Relaxed point defects in HfNH (Pnma)

Each is one defect in a periodic cell, named by the atoms that it adds and removes. Nearby atoms may have rearranged, and its site needn't be the most stable one. Unless it was free, the lattice is the bulk crystal's, which may come from another functional.

C in place of one N atom (CH24Hf24N23, charge +1), loosely relaxed in r2SCAN:
72
Lattice="7.3667 -3.4115 -4.986 7.3667 -3.4115 4.986 -7.3667 -6.823 0" pbc="T T T"
C 1.095 -9.362 -4.755
H 3.529 -7.676 -4.581
Hf -1.138 -9.403 -4.053
H 0.948 -8.865 -3.773
Hf 6.539 -6.007 -3.847
Hf 2.979 -9.393 -3.624
Hf 2.866 -6.001 -3.611
H 7.063 -7.657 -2.76
H -0.26 -8.11 -2.674
H 7.098 -3.883 -2.674
N 4.873 -9.391 -2.605
N 4.841 -5.98 -2.617
N 4.756 -2.577 -2.597
N 2.51 -11.085 -2.324
N 2.512 -7.698 -2.323
N 2.496 -4.312 -2.303
H 0.232 -6.074 -2.18
H 7.627 -5.882 -2.177
Hf 4.442 -11.091 -1.35
Hf -2.876 -7.691 -1.345
Hf 4.467 -7.685 -1.338
Hf 4.49 -4.292 -1.334
Hf 8.17 -7.687 -1.103
Hf 0.784 -4.262 -1.096
Hf 0.849 -7.631 -1.034
Hf 8.229 -4.317 -1.037
H -3.431 -5.972 -0.352
H 3.883 -9.398 -0.319
H 3.913 -5.988 -0.326
H 3.892 -2.57 -0.332
N 6.162 -11.001 -0.147
N -1.166 -7.667 -0.122
N 6.184 -7.684 -0.105
H 11.732 -5.98 -0.148
N -1.18 -4.266 -0.11
N 6.198 -4.291 -0.109
N 1.133 -9.38 0.106
N 8.513 -9.375 0.165
N 1.162 -5.955 0.159
N 8.525 -5.996 0.155
N 1.15 -2.589 0.163
H 3.271 -11.15 0.297
H 3.35 -7.689 0.343
H 10.731 -7.643 0.331
H -3.852 -7.682 0.4
H 3.468 -4.272 0.391
Hf -0.833 -9.393 1.118
Hf 6.525 -9.37 1.115
Hf -0.818 -5.974 1.146
Hf 6.541 -5.977 1.142
Hf 2.833 -9.383 1.419
Hf 2.876 -5.963 1.389
Hf 2.865 -2.547 1.376
Hf 10.15 -5.993 1.503
H -0.316 -7.684 2.197
N 4.812 -9.4 2.347
H 6.98 -7.702 2.272
H 7.006 -4.267 2.255
N 4.837 -5.975 2.352
N 4.827 -2.563 2.353
N 2.498 -11.088 2.694
H 0.421 -9.38 2.745
N 2.513 -7.663 2.662
H 7.806 -5.983 2.731
N 2.5 -4.264 2.662
H 0.298 -5.942 2.793
Hf 4.486 -7.684 3.624
Hf 4.456 -4.284 3.611
Hf 0.769 -7.636 3.845
Hf 8.146 -4.274 3.919
H 3.867 -5.979 4.624
N 6.165 -4.376 4.841

C in place of one N atom (CH48Hf48N47, charge -1), relaxed in r2SCAN:
144
Lattice="-7.3667 0 9.972 7.3667 0 9.972 -7.3667 10.2345 0" pbc="T T T"
Hf -0.777 0.852 1.109
H -0.351 2.559 2.212
H -7.72 9.383 2.213
N -2.521 4.27 2.34
N -4.844 5.973 2.644
N -4.834 9.371 2.665
H 0.273 0.854 2.83
H -7.034 7.678 2.791
Hf -2.876 2.551 3.612
Hf -2.876 5.972 3.616
Hf 0.803 2.556 3.849
Hf -6.559 5.976 3.863
Hf -6.563 9.389 3.851
H -3.341 0.854 4.71
H -3.348 4.267 4.689
H -3.346 7.675 4.694
N -1.164 2.559 4.838
N -1.16 5.966 4.829
N -8.531 9.384 4.839
N 1.16 0.854 5.14
N -6.202 4.269 5.138
N -6.204 7.679 5.138
H -4.025 2.56 5.271
H -4.011 5.975 5.279
H -3.991 9.382 5.294
Hf -0.81 0.852 6.113
Hf -0.804 4.263 6.111
Hf -8.17 7.677 6.11
Hf 2.882 0.856 6.347
Hf -4.48 4.268 6.348
Hf -4.485 7.681 6.349
Hf -4.495 0.856 6.364
H -0.317 2.558 7.176
H -7.681 5.975 7.167
H -0.313 5.966 7.167
H -7.683 9.384 7.176
N -2.528 0.855 7.333
N -2.516 4.27 7.33
N -9.882 7.673 7.33
N -2.522 7.671 7.325
N -4.834 2.579 7.623
N 2.522 2.559 7.626
N -4.846 5.972 7.628
N -12.202 9.363 7.623
N -4.843 9.382 7.626
H 0.319 0.854 7.78
H -7.074 4.275 7.779
H 0.316 4.262 7.781
H -7.048 7.681 7.779
Hf -2.884 2.559 8.61
Hf 4.494 2.56 8.607
Hf -10.248 5.971 8.604
Hf -2.882 5.968 8.605
Hf -10.251 9.38 8.61
Hf -2.872 9.379 8.605
Hf 0.81 2.56 8.844
Hf -6.562 5.976 8.841
Hf 0.806 5.969 8.841
Hf -6.556 9.385 8.844
Hf -6.557 2.562 8.857
H -3.286 0.854 9.71
H 4.027 0.853 9.68
H -3.374 4.264 9.664
H 3.99 4.266 9.661
H -10.742 7.678 9.663
H -3.377 7.677 9.66
N -8.545 2.59 9.828
N -1.154 2.567 9.817
N -8.531 5.976 9.82
N -1.164 5.968 9.82
N -8.521 9.376 9.816
N -1.177 9.354 9.828
C -6.21 0.854 10.125
N 1.161 0.853 10.118
N -6.2 4.286 10.122
N 1.165 4.266 10.121
N -6.201 7.675 10.121
N 1.168 7.655 10.122
H -3.961 2.557 10.297
H 3.351 2.559 10.263
H -11.358 5.975 10.28
H -3.989 5.968 10.281
H -11.328 9.385 10.297
H -4.014 9.383 10.263
Hf -0.808 0.852 11.095
Hf -8.17 4.267 11.094
Hf -0.801 4.264 11.098
Hf -8.167 7.676 11.099
Hf -0.802 7.673 11.094
Hf -4.484 0.854 11.329
Hf 2.886 0.855 11.342
Hf -4.49 4.261 11.344
Hf 2.883 4.271 11.337
Hf -11.856 7.685 11.343
Hf -4.483 7.675 11.337
H -0.309 2.559 12.156
H -7.677 5.973 12.163
H -0.308 5.969 12.161
H -7.672 9.384 12.154
N -2.488 0.854 12.342
N 4.823 0.854 12.321
N -2.516 4.267 12.313
N -9.882 7.677 12.313
N -2.52 7.672 12.312
N -4.834 2.569 12.635
N 2.524 2.566 12.61
N -4.844 5.97 12.616
N -4.844 9.375 12.61
H 0.335 0.854 12.754
H -7.032 4.264 12.762
H 0.323 4.266 12.768
H -7.046 7.676 12.77
Hf -2.87 2.553 13.592
Hf -2.876 5.967 13.589
Hf -10.238 9.385 13.592
Hf -2.876 9.387 13.584
Hf 0.807 2.562 13.832
Hf -6.56 5.969 13.835
Hf -6.559 9.383 13.832
H -3.37 0.853 14.658
H -3.343 4.266 14.667
H -3.347 7.675 14.662
N -1.151 2.565 14.802
N -1.159 5.977 14.8
N -8.517 9.378 14.803
N 1.168 0.854 15.099
N -6.204 4.262 15.11
N -6.202 7.671 15.109
H -4.024 9.384 15.242
H -3.99 2.561 15.267
H -4.012 5.968 15.25
Hf -0.79 0.853 16.091
Hf -0.804 4.263 16.085
Hf -8.17 7.675 16.085
Hf -4.485 4.264 16.321
Hf -4.481 7.679 16.321
H -0.362 2.557 17.154
H -7.737 9.383 17.16
N -2.519 0.856 17.296
N -2.522 4.271 17.297
N -4.845 5.969 17.6
H 0.405 0.853 17.674
H -7.068 7.668 17.747
Hf -6.557 9.384 18.831

C in place of one N atom (CH48Hf48N47, atomic moments summing to 0.7 μB), relaxed in r2SCAN:
144
Lattice="-7.3667 0 9.972 7.3667 0 9.972 -7.3667 10.2345 0" pbc="T T T"
Hf -0.822 0.853 1.093
H -0.375 2.556 2.227
H -7.733 9.385 2.22
N -2.526 4.269 2.347
N -4.84 5.97 2.651
N -4.83 9.368 2.664
H 0.351 0.855 2.759
H -7.035 7.678 2.793
Hf -2.878 2.552 3.621
Hf -2.881 5.969 3.62
Hf 0.799 2.558 3.849
Hf -6.568 9.388 3.85
Hf -6.554 5.977 3.864
H -3.339 0.854 4.712
H -3.343 4.266 4.698
H -3.324 7.674 4.711
N -1.165 2.559 4.842
N -1.161 5.968 4.844
N -8.531 9.383 4.842
N 1.158 0.853 5.134
N -6.208 4.269 5.142
N -6.203 7.68 5.138
H -4.04 2.562 5.264
H -4.025 5.976 5.274
H -4.009 9.382 5.286
Hf -0.807 0.853 6.115
Hf -0.804 4.254 6.115
Hf -8.171 7.684 6.114
Hf -4.485 0.856 6.361
Hf 2.874 0.855 6.354
Hf -4.484 4.271 6.354
Hf -4.49 7.68 6.356
H -0.321 2.557 7.184
H -7.685 5.96 7.188
H -0.322 5.978 7.188
H -7.69 9.383 7.186
N -2.523 0.854 7.337
N -2.516 4.271 7.333
N -9.884 7.672 7.333
N -2.524 7.68 7.333
N -4.829 2.573 7.621
N 2.52 2.558 7.629
N -4.845 5.974 7.632
N -12.195 9.369 7.621
N -4.847 9.383 7.628
H 0.327 0.854 7.78
H -7.055 4.257 7.766
H 0.327 4.263 7.775
H -7.045 7.68 7.777
Hf -2.878 2.559 8.611
Hf 4.488 2.561 8.609
Hf -10.246 5.97 8.606
Hf -2.878 5.969 8.606
Hf -10.244 9.38 8.611
Hf -2.879 9.379 8.609
Hf 0.808 2.559 8.85
Hf -6.537 2.598 8.862
Hf -6.555 5.984 8.86
Hf 0.809 5.963 8.857
Hf -6.557 9.386 8.85
H -3.279 0.854 9.716
H 4.055 0.854 9.708
H -3.361 4.267 9.675
H 4.005 4.264 9.678
H -10.725 7.674 9.675
H -3.363 7.678 9.678
N -8.539 2.59 9.827
N -1.152 2.567 9.827
N -8.531 5.978 9.827
N -1.165 5.967 9.827
N -8.518 9.378 9.827
N -1.174 9.354 9.825
C -6.201 0.852 10.106
N 1.16 0.854 10.125
N -6.202 4.298 10.132
N 1.164 4.265 10.123
N 1.166 7.643 10.132
N -6.201 7.676 10.123
H -3.973 2.56 10.291
H 3.338 2.558 10.265
H -11.369 5.972 10.278
H -4.005 5.972 10.277
H -11.336 9.382 10.291
H -4.032 9.384 10.263
Hf -0.807 0.852 11.095
Hf -8.178 4.27 11.103
Hf -0.804 4.264 11.107
Hf -8.171 7.675 11.105
Hf -0.809 7.67 11.103
Hf -4.467 0.854 11.332
Hf 2.882 0.856 11.345
Hf -4.484 4.266 11.346
Hf 2.883 4.269 11.34
Hf -11.849 7.679 11.344
Hf -4.483 7.677 11.341
H -0.333 2.556 12.185
H -7.699 5.975 12.185
H -0.32 5.968 12.176
H -7.707 9.386 12.19
N -2.511 0.855 12.331
N 4.827 0.854 12.326
N -2.519 4.269 12.321
N -9.885 7.675 12.32
N -2.525 7.674 12.319
N -4.829 2.57 12.636
N 2.522 2.564 12.618
N -4.841 5.971 12.623
N -4.845 9.378 12.618
H 0.34 0.854 12.762
H -7.028 4.265 12.758
H 0.328 4.264 12.77
H -7.03 7.679 12.762
Hf -2.889 2.56 13.592
Hf -2.883 5.971 13.593
Hf -10.255 9.378 13.591
Hf -2.879 9.387 13.593
Hf 0.821 2.563 13.839
Hf -6.553 5.967 13.839
Hf -6.547 9.383 13.84
H -3.319 0.853 14.688
H -3.321 4.267 14.684
H -3.344 7.675 14.67
N -1.158 2.563 14.822
N -1.161 5.975 14.816
N -8.526 9.38 14.821
N 1.155 0.853 15.121
N -6.204 4.259 15.109
N -6.209 7.67 15.113
H -4.028 5.966 15.245
H -4.039 9.382 15.237
H -4.01 2.561 15.258
Hf -0.842 0.851 16.048
Hf -0.824 4.275 16.062
Hf -8.191 7.662 16.064
Hf -4.49 4.265 16.33
Hf -4.484 7.676 16.326
H -0.315 2.527 17.175
H -7.676 9.414 17.17
N -2.529 0.855 17.306
N -2.524 4.264 17.304
N -4.845 5.969 17.604
H -7.053 7.685 17.738
H 0.326 0.857 17.788
Hf -6.539 9.349 18.832
